Relaxed structures from a DFT study of Al at the coincidence interface of Ru(0001) with Ta-terminated WC-type TaN(0001)

They can include metastable forms and reference structures, such as a clean host or a free molecule. Learned potentials proposed many of the starting structures, and made any amorphous part.

A periodic cell (AlN39Ru95Ta52), relaxed in r2SCAN with the first 42 atoms held:
187
Lattice="10.8172 0 0 -5.4086 9.368 0 -5.4086 3.1227 23.8692" pbc="T T T"
Ru -0.046 1.542 0.071
Ru 8.016 1.461 0.108
Ru 2.66 1.69 0.108
Ru -1.348 3.868 0.1
Ru 1.404 4 0.096
Ru -2.651 6.147 0.096
Ru -0.004 6.244 0.089
Ru 5.537 6.213 0.108
Ru 2.725 6.268 0.1
Ru -4.056 8.632 0.071
Ru -1.39 8.596 0.1
Ru 1.235 8.585 0.096
Ru 4.089 8.559 0.071
Ru 5.303 1.584 0.248
Ru 6.787 3.802 0.248
Ru 4.124 3.978 0.248
N 0.848 2.87 20.222
N -6.237 6.509 20.219
N -3.352 7.193 20.222
N 2.492 8.669 20.222
N -5.413 9.367 20.196
N -2.526 10.082 20.219
N -7.475 11.509 20.219
N 3.747 3.616 20.254
N -4.156 4.309 20.254
N -1.231 5.017 20.259
N 1.672 5.795 20.259
N -0.453 7.92 20.259
N 0.396 10.807 20.254
Ta 5.404 3.121 21.706
Ta -2.441 3.787 21.707
Ta 0.52 4.522 21.709
Ta 3.342 5.363 21.707
Ta -4.619 5.99 21.709
Ta -1.757 6.651 21.709
Ta 1.225 7.559 21.709
Ta -6.657 8.221 21.673
Ta -3.798 8.862 21.673
Ta -0.914 9.583 21.707
Ta -8.734 10.367 21.709
Ta -5.783 11.017 21.673
Ta -2.886 11.743 21.709
Ru -1.375 2.307 2.249
Ru 0.001 4.679 2.22
Ru -1.353 7.03 2.222
Ru 1.361 7.029 2.222
Ru -5.405 9.368 2.237
Ru -2.721 9.409 2.248
Ru 6.758 2.3 2.331
Ru 1.325 2.352 2.261
Ru 4.024 2.37 2.319
Ru -2.689 4.665 2.267
Ru 2.718 4.705 2.272
Ru 5.453 4.702 2.32
Ru -4.031 7.049 2.259
Ru 4.104 7.022 2.252
Ru 2.716 9.337 2.258
Ru -0.018 9.366 2.269
Ru 0.01 6.246 4.346
Ru 8.125 1.54 4.382
Ru 0.001 1.561 4.367
Ru 2.693 1.571 4.379
Ru 5.407 1.557 4.403
Ru -1.343 3.897 4.37
Ru 1.355 3.909 4.365
Ru 4.067 3.915 4.413
Ru 6.781 3.897 4.406
Ru -2.685 6.252 4.359
Ru 2.722 6.251 4.367
Ru 5.434 6.26 4.38
Ru -4.045 8.598 4.369
Ru -1.35 8.59 4.361
Ru 1.361 8.58 4.371
Ru 4.073 8.579 4.369
Ru -1.346 2.337 6.523
Ru 1.35 2.341 6.539
Ru 4.06 2.344 6.532
Ru -2.684 4.703 6.516
Ru -0.003 4.676 6.507
Ru 2.719 4.676 6.533
Ru 5.422 4.694 6.532
Ru -4.033 7.043 6.54
Ru -1.335 7.048 6.507
Ru 1.385 7.022 6.512
Ru 4.09 7.024 6.535
Ru 2.728 9.346 6.529
Ru -5.395 9.371 6.534
Ru -2.69 9.385 6.535
Ru 0.028 9.367 6.524
Ru 6.78 2.342 6.553
Ru 8.126 1.52 8.64
Ru 5.43 1.566 8.635
Ru -1.381 3.896 8.623
Ru 1.337 3.891 8.616
Ru 6.783 3.924 8.64
Ru 0.023 6.247 8.57
Ru 2.759 6.214 8.624
Ru -2.672 6.293 8.618
Ru -1.32 8.635 8.625
Ru 1.405 8.567 8.646
Ru -0.015 1.556 8.651
Ru 2.698 1.58 8.66
Ru 4.08 3.894 8.682
Ru 5.465 6.256 8.661
Ru -4.033 8.622 8.661
Ru 4.099 8.569 8.658
Ru -0.083 4.726 10.655
Ru 1.406 6.902 10.675
Ru -1.214 7.111 10.682
Ru -1.407 2.367 10.836
Ru 1.283 2.386 10.81
Ru 4.084 2.361 10.835
Al 6.812 2.388 10.752
Ru 2.69 4.601 10.768
Ru 5.417 4.672 10.84
Ru -2.68 4.813 10.791
Ru 4.138 6.948 10.815
Ru -3.949 7.09 10.81
Ru 2.744 9.229 10.847
Ru -5.397 9.375 10.841
Ru -2.627 9.442 10.821
Ru 0.112 9.369 10.791
Ta 2.497 2.359 13.087
Ta 5.353 3.101 13.089
Ta -2.478 3.787 13.067
Ta 0.517 4.527 13.069
Ta 3.312 5.379 13.073
Ta -4.633 6.004 13.076
Ta -1.777 6.66 13.084
Ta 1.191 7.555 13.08
Ta -6.66 8.213 13.096
Ta -3.802 8.86 13.091
Ta -0.916 9.583 13.088
Ta 2.086 10.322 13.092
Ta -5.789 11.009 13.092
N 3.744 3.615 14.528
N -4.173 4.308 14.527
N -1.25 5.013 14.513
N 1.651 5.796 14.53
N -0.468 7.911 14.537
N 0.377 10.801 14.538
N -2.073 2.141 14.554
N 0.838 2.867 14.557
N 4.564 6.511 14.565
N -3.367 7.193 14.563
N 2.48 8.674 14.559
N -5.423 9.362 14.58
N -2.539 10.072 14.567
Ta -2.504 3.83 15.949
Ta 0.409 4.564 15.947
Ta 2.486 2.405 15.959
Ta 5.397 3.12 15.955
Ta 3.318 5.293 15.954
Ta -4.588 5.996 15.956
Ta -1.681 6.711 15.953
Ta 1.225 7.448 15.954
Ta -6.674 8.168 15.964
Ta -3.762 8.88 15.964
Ta -0.858 9.603 15.959
Ta 2.059 10.328 15.959
Ta -5.833 11.047 15.96
N 0.828 2.889 17.39
N 3.737 3.609 17.393
N -4.167 4.315 17.392
N -1.253 5.036 17.39
N 1.652 5.769 17.392
N -6.251 6.481 17.392
N -3.337 7.192 17.392
N -0.434 7.92 17.394
N 2.474 8.648 17.392
N -5.42 9.366 17.389
N -2.507 10.088 17.393
N 0.398 10.807 17.395
N -7.502 11.527 17.39
Ta 5.401 3.121 18.833
Ta -2.496 3.834 18.828
Ta 0.417 4.566 18.832
Ta 3.323 5.292 18.829
Ta -4.58 5.997 18.827
Ta -1.672 6.713 18.833
Ta 1.232 7.449 18.834
Ta -6.668 8.168 18.816
Ta -3.753 8.881 18.816
Ta -0.849 9.603 18.831
Ta -8.752 10.327 18.827
Ta -5.828 11.049 18.815
Ta -2.916 11.775 18.827

A periodic cell (AlN39Ru95Ta52), relaxed in r2SCAN with the first 42 atoms held:
187
Lattice="10.8172 0 0 -5.4086 9.368 0 -5.4086 3.1227 23.8692" pbc="T T T"
Ru -0.046 1.542 0.071
Ru 8.016 1.461 0.108
Ru 2.66 1.69 0.108
Ru -1.348 3.868 0.1
Ru 1.404 4 0.096
Ru -2.651 6.147 0.096
Ru -0.004 6.244 0.089
Ru 5.537 6.213 0.108
Ru 2.725 6.268 0.1
Ru -4.056 8.632 0.071
Ru -1.39 8.596 0.1
Ru 1.235 8.585 0.096
Ru 4.089 8.559 0.071
Ru 5.303 1.584 0.248
Ru 6.787 3.802 0.248
Ru 4.124 3.978 0.248
N 0.848 2.87 20.222
N -6.237 6.509 20.219
N -3.352 7.193 20.222
N 2.492 8.669 20.222
N -5.413 9.367 20.196
N -2.526 10.082 20.219
N -7.475 11.509 20.219
N 3.747 3.616 20.254
N -4.156 4.309 20.254
N -1.231 5.017 20.259
N 1.672 5.795 20.259
N -0.453 7.92 20.259
N 0.396 10.807 20.254
Ta 5.404 3.121 21.706
Ta -2.441 3.787 21.707
Ta 0.52 4.522 21.709
Ta 3.342 5.363 21.707
Ta -4.619 5.99 21.709
Ta -1.757 6.651 21.709
Ta 1.225 7.559 21.709
Ta -6.657 8.221 21.673
Ta -3.798 8.862 21.673
Ta -0.914 9.583 21.707
Ta -8.734 10.367 21.709
Ta -5.783 11.017 21.673
Ta -2.886 11.743 21.709
Ru -1.384 2.307 2.247
Ru -0.007 4.682 2.22
Ru -1.362 7.033 2.219
Ru 1.351 7.029 2.222
Ru -5.415 9.37 2.24
Ru -2.73 9.411 2.249
Ru 6.748 2.299 2.318
Ru 1.315 2.353 2.26
Ru 4.014 2.372 2.319
Ru -2.7 4.667 2.279
Ru 2.709 4.707 2.27
Ru 5.443 4.705 2.321
Ru 4.095 7.024 2.252
Ru -4.041 7.05 2.26
Ru 2.705 9.339 2.263
Ru -0.028 9.367 2.271
Ru -0.008 6.25 4.349
Ru 8.108 1.543 4.387
Ru -0.015 1.562 4.369
Ru 2.677 1.575 4.38
Ru 5.389 1.56 4.404
Ru -1.357 3.9 4.362
Ru 1.341 3.915 4.36
Ru 4.05 3.92 4.405
Ru 6.763 3.9 4.404
Ru -2.702 6.255 4.364
Ru 2.705 6.254 4.369
Ru 5.416 6.263 4.39
Ru -4.061 8.603 4.371
Ru -1.367 8.598 4.361
Ru 1.344 8.582 4.365
Ru 4.056 8.583 4.375
Ru -1.373 2.329 6.514
Ru 4.038 2.348 6.542
Ru 6.758 2.339 6.529
Ru 1.327 2.353 6.54
Ru -2.716 4.702 6.533
Ru -0.019 4.69 6.498
Ru 2.687 4.682 6.528
Ru 5.396 4.704 6.535
Ru -4.064 7.05 6.522
Ru 1.352 7.017 6.511
Ru 4.068 7.022 6.543
Ru -1.35 7.057 6.495
Ru -5.414 9.377 6.538
Ru -2.716 9.393 6.537
Ru 0.001 9.375 6.527
Ru 2.705 9.363 6.545
Ru -1.396 3.885 8.58
Ru 1.292 3.906 8.628
Ru 6.746 3.907 8.618
Ru 2.726 6.218 8.622
Ru -2.698 6.309 8.609
Ru -0.022 6.254 8.599
Ru -1.352 8.641 8.619
Ru 1.372 8.559 8.621
Ru 8.1 1.539 8.676
Ru -0.039 1.563 8.656
Ru 2.663 1.601 8.669
Ru 5.41 1.576 8.654
Ru 4.046 3.904 8.66
Ru 5.445 6.256 8.684
Ru -4.062 8.62 8.656
Ru 4.074 8.572 8.658
Ru -0.202 4.747 10.719
Al -2.798 4.849 10.67
Ru 1.369 6.894 10.681
Ru -1.224 7.197 10.719
Ru -1.462 2.333 10.836
Ru 6.725 2.347 10.805
Ru 1.217 2.416 10.829
Ru 4.097 2.358 10.818
Ru 2.663 4.606 10.762
Ru 4.093 6.953 10.819
Ru -3.996 7.123 10.85
Ru 2.704 9.26 10.799
Ru -5.411 9.397 10.842
Ru 0.105 9.403 10.755
Ru -2.677 9.467 10.803
Ru 5.366 4.657 10.867
Ta 2.524 2.373 13.068
Ta 5.424 3.122 13.099
Ta -2.431 3.744 13.098
Ta 0.519 4.527 13.088
Ta 3.326 5.357 13.079
Ta -4.619 5.994 13.08
Ta -1.747 6.617 13.076
Ta 1.216 7.555 13.079
Ta -6.657 8.221 13.086
Ta -3.791 8.862 13.09
Ta -0.921 9.565 13.066
Ta 2.087 10.361 13.071
Ta -5.773 11.017 13.096
N 3.749 3.612 14.531
N -4.163 4.3 14.548
N -1.218 5.007 14.535
N 1.668 5.796 14.532
N -0.456 7.905 14.525
N 0.397 10.801 14.531
N -2.056 2.15 14.557
N 0.854 2.866 14.561
N 4.581 6.508 14.556
N -3.352 7.183 14.554
N 2.493 8.668 14.557
N -5.41 9.364 14.577
N -2.521 10.071 14.557
Ta 2.498 2.402 15.955
Ta 5.405 3.115 15.958
Ta -2.492 3.832 15.957
Ta 0.424 4.562 15.957
Ta 3.33 5.291 15.954
Ta -4.576 5.993 15.959
Ta -1.669 6.708 15.953
Ta 1.237 7.448 15.952
Ta -6.663 8.168 15.96
Ta -3.749 8.877 15.96
Ta -0.847 9.599 15.95
Ta 2.07 10.324 15.956
Ta -5.819 11.045 15.964
N 0.838 2.886 17.392
N 3.744 3.606 17.393
N -4.158 4.313 17.396
N -1.246 5.036 17.395
N 1.662 5.77 17.394
N -6.242 6.481 17.39
N -3.328 7.192 17.391
N -0.427 7.919 17.392
N 2.482 8.646 17.39
N -5.411 9.364 17.388
N -2.499 10.086 17.389
N 0.405 10.803 17.392
N -7.494 11.525 17.392
Ta 5.405 3.12 18.834
Ta -2.492 3.833 18.831
Ta 0.421 4.566 18.835
Ta 3.327 5.292 18.829
Ta -4.576 5.996 18.827
Ta -1.668 6.713 18.833
Ta 1.236 7.449 18.833
Ta -6.664 8.168 18.814
Ta -3.749 8.88 18.814
Ta -0.845 9.602 18.828
Ta -8.748 10.326 18.826
Ta -5.824 11.048 18.816
Ta -2.912 11.774 18.826

A periodic cell (AlN39Ru95Ta52), relaxed in r2SCAN with the first 42 atoms held:
187
Lattice="10.8172 0 0 -5.4086 9.368 0 -5.4086 3.1227 23.8692" pbc="T T T"
Ru -0.046 1.542 0.071
Ru 8.016 1.461 0.108
Ru 2.66 1.69 0.108
Ru -1.348 3.868 0.1
Ru 1.404 4 0.096
Ru -2.651 6.147 0.096
Ru -0.004 6.244 0.089
Ru 5.537 6.213 0.108
Ru 2.725 6.268 0.1
Ru -4.056 8.632 0.071
Ru -1.39 8.596 0.1
Ru 1.235 8.585 0.096
Ru 4.089 8.559 0.071
Ru 5.303 1.584 0.248
Ru 6.787 3.802 0.248
Ru 4.124 3.978 0.248
N 0.848 2.87 20.222
N -6.237 6.509 20.219
N -3.352 7.193 20.222
N 2.492 8.669 20.222
N -5.413 9.367 20.196
N -2.526 10.082 20.219
N -7.475 11.509 20.219
N 3.747 3.616 20.254
N -4.156 4.309 20.254
N -1.231 5.017 20.259
N 1.672 5.795 20.259
N -0.453 7.92 20.259
N 0.396 10.807 20.254
Ta 5.404 3.121 21.706
Ta -2.441 3.787 21.707
Ta 0.52 4.522 21.709
Ta 3.342 5.363 21.707
Ta -4.619 5.99 21.709
Ta -1.757 6.651 21.709
Ta 1.225 7.559 21.709
Ta -6.657 8.221 21.673
Ta -3.798 8.862 21.673
Ta -0.914 9.583 21.707
Ta -8.734 10.367 21.709
Ta -5.783 11.017 21.673
Ta -2.886 11.743 21.709
Ru -0.006 4.679 2.221
Ru -1.362 7.029 2.221
Ru 1.352 7.025 2.228
Ru -5.418 9.367 2.243
Ru -2.728 9.408 2.249
Ru -1.383 2.308 2.261
Ru 6.748 2.3 2.317
Ru 1.318 2.352 2.258
Ru 4.017 2.369 2.322
Ru -2.696 4.665 2.273
Ru 2.71 4.703 2.268
Ru 5.447 4.701 2.319
Ru -4.042 7.047 2.269
Ru 4.097 7.024 2.254
Ru 2.712 9.337 2.261
Ru -0.031 9.367 2.267
Ru -0.005 6.247 4.345
Ru 8.108 1.546 4.372
Ru -0.015 1.565 4.362
Ru 2.682 1.572 4.387
Ru 5.391 1.56 4.41
Ru -1.358 3.894 4.365
Ru 1.341 3.908 4.361
Ru 4.055 3.914 4.413
Ru 6.763 3.896 4.411
Ru 2.702 6.249 4.357
Ru -2.706 6.25 4.364
Ru 5.424 6.257 4.379
Ru -4.055 8.595 4.364
Ru -1.365 8.593 4.363
Ru 1.339 8.576 4.351
Ru 4.059 8.581 4.393
Ru -1.374 2.33 6.541
Ru 1.33 2.342 6.54
Ru 4.045 2.34 6.55
Ru 6.763 2.341 6.549
Ru -2.717 4.699 6.525
Ru -0.022 4.676 6.498
Ru 2.688 4.676 6.526
Ru -4.058 7.044 6.548
Ru -1.357 7.047 6.504
Ru 1.361 7.016 6.507
Ru 4.067 7.025 6.502
Ru -5.414 9.368 6.498
Ru -2.711 9.381 6.539
Ru 0.004 9.37 6.526
Ru 2.709 9.367 6.498
Ru 5.404 4.697 6.552
Ru -1.403 3.894 8.617
Ru 1.304 3.887 8.621
Ru -0.005 6.244 8.57
Ru 2.722 6.214 8.618
Ru -2.701 6.289 8.628
Ru -1.339 8.63 8.624
Ru 1.377 8.552 8.616
Ru 8.115 1.531 8.674
Ru -0.034 1.563 8.658
Ru 2.675 1.581 8.671
Ru 5.414 1.561 8.663
Ru 4.046 3.896 8.666
Ru 6.748 3.912 8.668
Ru 5.438 6.264 8.691
Ru -4.048 8.611 8.664
Al 4.083 8.556 8.723
Ru -0.126 4.726 10.673
Ru 1.365 6.894 10.666
Ru -1.254 7.106 10.68
Ru 4.096 2.349 10.821
Ru -1.43 2.355 10.81
Ru 1.246 2.389 10.815
Ru 6.731 2.372 10.817
Ru 2.651 4.596 10.764
Ru 5.394 4.629 10.81
Ru -2.76 4.758 10.777
Ru -3.967 7.094 10.821
Ru -2.654 9.432 10.814
Ru 0.095 9.372 10.759
Ru 4.074 6.891 10.93
Ru 2.728 9.245 10.863
Ru -5.398 9.378 10.91
Ta 2.522 2.366 13.073
Ta 5.414 3.117 13.094
Ta -2.432 3.785 13.075
Ta 0.529 4.526 13.076
Ta 3.349 5.346 13.082
Ta -4.62 5.995 13.082
Ta -1.761 6.639 13.079
Ta 1.214 7.556 13.075
Ta -6.645 8.235 13.088
Ta -3.793 8.866 13.094
Ta -0.906 9.569 13.072
Ta 2.081 10.35 13.07
Ta -5.776 11.021 13.094
N 3.754 3.611 14.536
N -4.153 4.306 14.535
N -1.224 5.017 14.527
N 1.673 5.795 14.526
N -0.452 7.909 14.528
N 0.397 10.802 14.534
N -2.062 2.138 14.559
N 0.856 2.867 14.56
N 4.581 6.507 14.568
N -3.354 7.19 14.559
N 2.492 8.663 14.56
N -5.407 9.367 14.583
N -2.521 10.074 14.562
Ta 2.499 2.404 15.956
Ta 5.408 3.117 15.956
Ta -2.491 3.83 15.953
Ta 0.424 4.564 15.951
Ta 3.332 5.291 15.956
Ta -4.576 5.995 15.958
Ta -1.667 6.712 15.952
Ta 1.239 7.448 15.95
Ta -6.661 8.168 15.964
Ta -3.748 8.88 15.963
Ta -0.845 9.601 15.953
Ta 2.072 10.324 15.955
Ta -5.821 11.047 15.962
N 0.838 2.888 17.392
N 3.745 3.607 17.394
N -4.158 4.314 17.394
N -1.244 5.037 17.392
N 1.662 5.77 17.393
N -6.241 6.481 17.392
N -3.327 7.192 17.393
N -0.425 7.92 17.392
N 2.483 8.646 17.391
N -5.411 9.366 17.39
N -2.498 10.088 17.391
N 0.406 10.805 17.393
N -7.493 11.526 17.391
Ta 5.406 3.12 18.834
Ta -2.492 3.834 18.829
Ta 0.422 4.566 18.833
Ta 3.328 5.292 18.829
Ta -4.576 5.996 18.827
Ta -1.667 6.713 18.833
Ta 1.237 7.449 18.833
Ta -6.663 8.168 18.815
Ta -3.749 8.881 18.815
Ta -0.845 9.603 18.829
Ta -8.747 10.326 18.826
Ta -5.824 11.049 18.815
Ta -2.912 11.774 18.827

A periodic cell (AlN39Ru95Ta52), relaxed in r2SCAN with the first 42 atoms held:
187
Lattice="10.8172 0 0 -5.4086 9.368 0 -5.4086 3.1227 23.8692" pbc="T T T"
Ru -0.046 1.542 0.071
Ru 8.016 1.461 0.108
Ru 2.66 1.69 0.108
Ru -1.348 3.868 0.1
Ru 1.404 4 0.096
Ru -2.651 6.147 0.096
Ru -0.004 6.244 0.089
Ru 5.537 6.213 0.108
Ru 2.725 6.268 0.1
Ru -4.056 8.632 0.071
Ru -1.39 8.596 0.1
Ru 1.235 8.585 0.096
Ru 4.089 8.559 0.071
Ru 5.303 1.584 0.248
Ru 6.787 3.802 0.248
Ru 4.124 3.978 0.248
N 0.848 2.87 20.222
N -6.237 6.509 20.219
N -3.352 7.193 20.222
N 2.492 8.669 20.222
N -5.413 9.367 20.196
N -2.526 10.082 20.219
N -7.475 11.509 20.219
N 3.747 3.616 20.254
N -4.156 4.309 20.254
N -1.231 5.017 20.259
N 1.672 5.795 20.259
N -0.453 7.92 20.259
N 0.396 10.807 20.254
Ta 5.404 3.121 21.706
Ta -2.441 3.787 21.707
Ta 0.52 4.522 21.709
Ta 3.342 5.363 21.707
Ta -4.619 5.99 21.709
Ta -1.757 6.651 21.709
Ta 1.225 7.559 21.709
Ta -6.657 8.221 21.673
Ta -3.798 8.862 21.673
Ta -0.914 9.583 21.707
Ta -8.734 10.367 21.709
Ta -5.783 11.017 21.673
Ta -2.886 11.743 21.709
Ru -0.009 4.676 2.218
Ru -1.365 7.026 2.221
Ru 1.348 7.023 2.22
Ru 4.093 7.018 2.248
Ru -5.42 9.365 2.246
Ru -1.389 2.3 2.255
Ru 1.314 2.348 2.258
Ru 6.749 2.293 2.322
Ru 4.012 2.366 2.317
Ru -2.702 4.664 2.278
Ru 2.707 4.701 2.271
Ru 5.441 4.699 2.318
Ru -4.043 7.044 2.264
Ru 2.702 9.335 2.263
Ru -2.732 9.404 2.251
Ru -0.032 9.364 2.276
Ru -0.012 6.237 4.344
Ru 8.102 1.534 4.402
Ru -0.016 1.553 4.364
Ru 2.672 1.566 4.381
Ru 5.381 1.551 4.396
Ru -1.364 3.894 4.356
Ru 1.335 3.904 4.365
Ru 4.045 3.91 4.411
Ru 6.757 3.894 4.402
Ru -2.708 6.241 4.365
Ru 2.699 6.243 4.37
Ru 5.41 6.252 4.383
Ru -4.067 8.593 4.372
Ru -1.37 8.588 4.366
Ru 1.333 8.569 4.355
Ru 4.055 8.571 4.366
Ru -1.379 2.322 6.5
Ru 1.321 2.332 6.542
Ru 4.035 2.327 6.545
Ru 6.753 2.332 6.511
Ru -2.723 4.687 6.528
Ru -0.035 4.664 6.508
Ru 2.679 4.666 6.533
Ru 5.392 4.686 6.545
Ru -4.068 7.034 6.531
Ru -1.366 7.036 6.5
Ru 1.345 7.006 6.511
Ru 4.055 7.013 6.538
Ru 2.697 9.345 6.502
Ru -5.426 9.363 6.534
Ru -2.724 9.377 6.533
Ru 0 9.363 6.532
Ru -1.425 3.882 8.627
Ru 1.284 3.88 8.63
Ru -0.03 6.223 8.575
Ru 2.709 6.201 8.63
Ru -2.719 6.28 8.617
Ru 1.352 8.536 8.628
Ru -1.352 8.624 8.619
Ru -0.055 1.53 8.657
Ru 5.398 1.548 8.665
Al 8.056 1.494 8.73
Ru 2.653 1.575 8.672
Ru 4.028 3.884 8.662
Ru 6.733 3.916 8.661
Ru 5.42 6.248 8.672
Ru -4.073 8.609 8.656
Ru 4.071 8.554 8.667
Ru -0.17 4.702 10.693
Ru 1.338 6.868 10.682
Ru -1.29 7.099 10.661
Ru 4.053 2.344 10.804
Ru 1.211 2.372 10.823
Ru 2.635 4.59 10.776
Ru 5.363 4.643 10.804
Ru -2.798 4.759 10.769
Ru 4.07 6.926 10.81
Ru -3.973 7.083 10.822
Ru -5.436 9.354 10.835
Ru -2.678 9.427 10.814
Ru 0.076 9.352 10.763
Ru -1.502 2.287 10.858
Ru 6.678 2.389 10.909
Ru 2.704 9.158 10.907
Ta 2.539 2.377 13.07
Ta 5.432 3.124 13.095
Ta -2.409 3.805 13.079
Ta 0.545 4.538 13.081
Ta 3.348 5.358 13.077
Ta -4.608 5.996 13.072
Ta -1.732 6.649 13.078
Ta 1.24 7.571 13.08
Ta -6.65 8.22 13.097
Ta -3.793 8.864 13.089
Ta -0.899 9.585 13.072
Ta 2.112 10.384 13.071
Ta -5.767 11.041 13.088
N 3.754 3.617 14.536
N -4.142 4.311 14.532
N -1.21 5.028 14.534
N 1.682 5.805 14.534
N -0.44 7.921 14.526
N 0.406 10.811 14.538
N -2.052 2.153 14.566
N 0.862 2.878 14.56
N 4.585 6.513 14.562
N -3.346 7.194 14.552
N 2.504 8.677 14.562
N -5.405 9.373 14.576
N -2.518 10.08 14.557
Ta 2.502 2.409 15.955
Ta 5.411 3.124 15.956
Ta -2.484 3.838 15.955
Ta 0.43 4.571 15.954
Ta 3.337 5.297 15.955
Ta -4.57 6 15.955
Ta -1.661 6.719 15.95
Ta 1.246 7.455 15.953
Ta -6.656 8.174 15.962
Ta -3.744 8.884 15.96
Ta -0.839 9.608 15.952
Ta 2.077 10.332 15.957
Ta -5.815 11.053 15.961
N 0.841 2.892 17.392
N 3.748 3.611 17.394
N -4.155 4.319 17.394
N -1.24 5.042 17.394
N 1.667 5.774 17.394
N -6.237 6.485 17.391
N -3.324 7.197 17.39
N -0.422 7.925 17.393
N 2.487 8.652 17.392
N -5.407 9.37 17.389
N -2.495 10.091 17.39
N 0.409 10.809 17.393
N -7.489 11.531 17.392
Ta 5.407 3.122 18.833
Ta -2.49 3.836 18.829
Ta 0.424 4.569 18.834
Ta 3.33 5.294 18.829
Ta -4.574 5.999 18.826
Ta -1.666 6.716 18.832
Ta 1.238 7.451 18.833
Ta -6.661 8.17 18.815
Ta -3.747 8.883 18.814
Ta -0.843 9.605 18.828
Ta -8.745 10.329 18.826
Ta -5.821 11.051 18.815
Ta -2.91 11.776 18.826
